Relaxed crystal structures

K2TlPO4 (Imm2), relaxed in HSE06:
{"group": "Imm2", "cell": {"a": 5.716, "b": 8.191, "c": 6.067}, "sites": [["K", "4d", 0, 0.2385, 0], ["Tl", "2a", 0, 0, 0.4983], ["P", "2b", 0, 0.5, 0.4451], ["O", "4c", 0.2798, 0, 0.7946], ["O", "4d", 0, 0.3443, 0.5868]]}

Tl3SbO3 (R3m), relaxed in HSE06:
{"group": "R3m", "cell": {"a": 9.086, "c": 6.82}, "sites": [["Tl", "9b", 0.1991, -0.1991, 0.16], ["Sb", "3a", 0, 0, -0.0091], ["O", "9b", -0.1077, 0.1077, 0.1338]]}

TlLaO2 (R3m), relaxed in r2SCAN:
{"group": "R3m", "cell": {"a": 3.743, "c": 19.404}, "sites": [["La", "3a", 0, 0, 0], ["Tl", "3a", 0, 0, 0.5084], ["O", "3a", 0, 0, 0.2649], ["O", "3a", 0, 0, 0.717]]}

TlBiO2 (P4mm), relaxed in HSE06:
{"group": "P4mm", "cell": {"a": 3.913, "c": 5.456}, "sites": [["Bi", "1a", 0, 0, 0.818], ["Tl", "1b", 0.5, 0.5, 0.278], ["O", "2c", 0.5, 0, -0.002]]}

TlPb2BiO4 (P4mm), relaxed in HSE06:
{"group": "P4mm", "cell": {"a": 3.946, "c": 11.255}, "sites": [["Bi", "1a", 0, 0, 0.909], ["Tl", "1b", 0.5, 0.5, 0.1332], ["O", "2c", 0.5, 0, -0.008], ["Pb", "1a", 0, 0, 0.41], ["O", "2c", 0.5, 0, 0.5186], ["Pb", "1b", 0.5, 0.5, 0.6222]]}

TlBiO2 (P2), relaxed in HSE06:
{"group": "P2", "cell": {"a": 11.129, "b": 5.611, "c": 5.661, "beta": 94.19}, "sites": [["Tl", "1a", 0, 0.742, 0], ["Bi", "1b", 0, 0.1814, 0.5], ["Bi", "2e", 0.2525, 0.8195, 0.4685], ["Tl", "2e", 0.2503, 0.262, -0.0243], ["Bi", "1c", 0.5, 0.8075, 0], ["Tl", "1d", 0.5, 0.2566, 0.5], ["O", "2e", 0.1193, 0.9641, 0.7085], ["O", "2e", 0.1341, 0.0475, 0.2578], ["O", "2e", 0.3775, 0.9823, 0.2224], ["O", "2e", 0.3742, 0.9789, 0.727]]}

TlBiO2 (Pmm2), relaxed in HSE06:
{"group": "Pmm2", "cell": {"a": 5.577, "b": 5.649, "c": 11.346}, "sites": [["Tl", "1a", 0, 0, 0], ["Tl", "1a", 0, 0, 0.4864], ["Tl", "1c", 0.5, 0, 0.7362], ["Tl", "1d", 0.5, 0.5, 0.4868], ["Bi", "1b", 0, 0.5, 0.2658], ["Bi", "1b", 0, 0.5, 0.7824], ["Bi", "1c", 0.5, 0, 0.266], ["Bi", "1d", 0.5, 0.5, 0.9604], ["O", "4i", 0.2489, 0.2694, 0.8733], ["O", "4i", 0.2504, 0.2506, 0.3473]]}

TlBiO2 (P2/c), relaxed in HSE06:
{"group": "P2/c", "cell": {"a": 5.888, "b": 5.715, "c": 5.649, "beta": 97.4}, "sites": [["Tl", "2e", 0, 0.2489, 0.25], ["Bi", "2f", 0.5, 0.671, 0.25], ["O", "4g", 0.2787, 0.465, 0.0122]]}

TlBiO2 (P2), relaxed in HSE06:
{"group": "P2", "cell": {"a": 5.598, "b": 17.247, "c": 5.7, "beta": 93.86}, "sites": [["Bi", "1a", 0, 0.947, 0], ["Bi", "1d", 0.5, 0.9468, 0.5], ["Tl", "1b", 0, 0.0915, 0.5], ["Tl", "1c", 0.5, 0.0915, 0], ["O", "2e", 0.2519, 0.0045, 0.2484], ["O", "2e", 0.2472, 0.9936, 0.7471], ["Tl", "1a", 0, 0.2615, 0], ["Bi", "1d", 0.5, 0.2914, 0.5], ["Bi", "1b", 0, 0.4073, 0.5], ["Tl", "1c", 0.5, 0.4342, 0], ["O", "2e", 0.2377, 0.3425, 0.7284], ["O", "2e", 0.264, 0.3578, 0.2729], ["Tl", "1a", 0, 0.5965, 0], ["Bi", "1d", 0.5, 0.6266, 0.5], ["Bi", "1b", 0, 0.7426, 0.5], ["Tl", "1c", 0.5, 0.7697, 0], ["O", "2e", 0.2356, 0.6773, 0.7275], ["O", "2e", 0.2655, 0.6932, 0.2728]]}

TlSbO2 (P4mm), relaxed in HSE06:
{"group": "P4mm", "cell": {"a": 3.752, "c": 5.715}, "sites": [["Sb", "1a", 0, 0, 0.84], ["Tl", "1b", 0.5, 0.5, 0.2935], ["O", "2c", 0.5, 0, -0.0036]]}

TlBiO2 (P2), relaxed in HSE06:
{"group": "P2", "cell": {"a": 22.204, "b": 5.491, "c": 5.586, "beta": 92.19}, "sites": [["Tl", "1a", 0, 0.742, 0], ["Bi", "1b", 0, 0.1922, 0.5], ["Bi", "2e", 0.1264, 0.8217, 0.4429], ["Tl", "2e", 0.1256, 0.2745, 0.9495], ["Bi", "2e", 0.2509, 0.8086, 0.9511], ["Tl", "2e", 0.2511, 0.2662, 0.4471], ["Bi", "2e", 0.3753, 0.8094, 0.481], ["Tl", "2e", 0.3754, 0.2646, 0.9819], ["Bi", "1c", 0.5, 0.8092, 0], ["Tl", "1d", 0.5, 0.2647, 0.5], ["O", "2e", 0.0594, 0.9666, 0.6995], ["O", "2e", 0.0677, 0.0599, 0.2442], ["O", "2e", 0.1887, 0.9813, 0.1824], ["O", "2e", 0.188, 0.9918, 0.687], ["O", "2e", 0.3135, 0.9765, 0.214], ["O", "2e", 0.3126, 0.9963, 0.7138], ["O", "2e", 0.4381, 0.9847, 0.2458], ["O", "2e", 0.4373, 0.9877, 0.7456]]}

TlBiO2 (Pm), relaxed in r2SCAN:
{"group": "Pm", "cell": {"a": 5.283, "b": 4.243, "c": 11.285, "beta": 92.55}, "sites": [["Bi", "1a", 0.795, 0, 0], ["Bi", "1b", 0.2247, 0.5, 0.1649], ["Tl", "1a", 0.7446, 0, 0.335], ["Tl", "1b", 0.2414, 0.5, 0.5065], ["Bi", "1a", 0.7708, 0, 0.6659], ["Tl", "1b", 0.2476, 0.5, 0.8287], ["O", "1b", 0.9312, 0.5, 0.0212], ["O", "1a", 0.1064, 0, 0.1262], ["O", "1b", 0.0038, 0.5, 0.3083], ["O", "1a", 0.9872, 0, 0.5168], ["O", "1b", 0.9202, 0.5, 0.6798], ["O", "1a", 0.9889, 0, 0.8423]]}

TlBiO2 (Pmm2), relaxed in r2SCAN:
{"group": "Pmm2", "cell": {"a": 11.744, "b": 4.263, "c": 5.011}, "sites": [["Bi", "1a", 0, 0, 0.23], ["Bi", "2f", 0.1744, 0.5, 0.8246], ["Tl", "2e", 0.3399, 0, 0.3762], ["Tl", "1d", 0.5, 0.5, 0.8719], ["O", "1b", 0, 0.5, 0.0785], ["O", "2e", 0.1303, 0, 0.9491], ["O", "2f", 0.2915, 0.5, 0.1139], ["O", "1c", 0.5, 0, 0.1364]]}

TlBiO2 (Pm), relaxed in HSE06:
{"group": "Pm", "cell": {"a": 5.547, "b": 4.238, "c": 11.348, "beta": 93.16}, "sites": [["Bi", "1a", 0.802, 0, 0], ["Bi", "1b", 0.2047, 0.5, 0.1658], ["Tl", "1a", 0.7482, 0, 0.3367], ["Tl", "1b", 0.221, 0.5, 0.509], ["Bi", "1a", 0.774, 0, 0.6682], ["Tl", "1b", 0.2315, 0.5, 0.8275], ["O", "1b", 0.9265, 0.5, 0.0236], ["O", "1a", 0.0967, 0, 0.1256], ["O", "1b", -0.001, 0.5, 0.3078], ["O", "1a", 0.9751, 0, 0.5207], ["O", "1b", 0.9111, 0.5, 0.6828], ["O", "1a", 0.9811, 0, 0.8436]]}
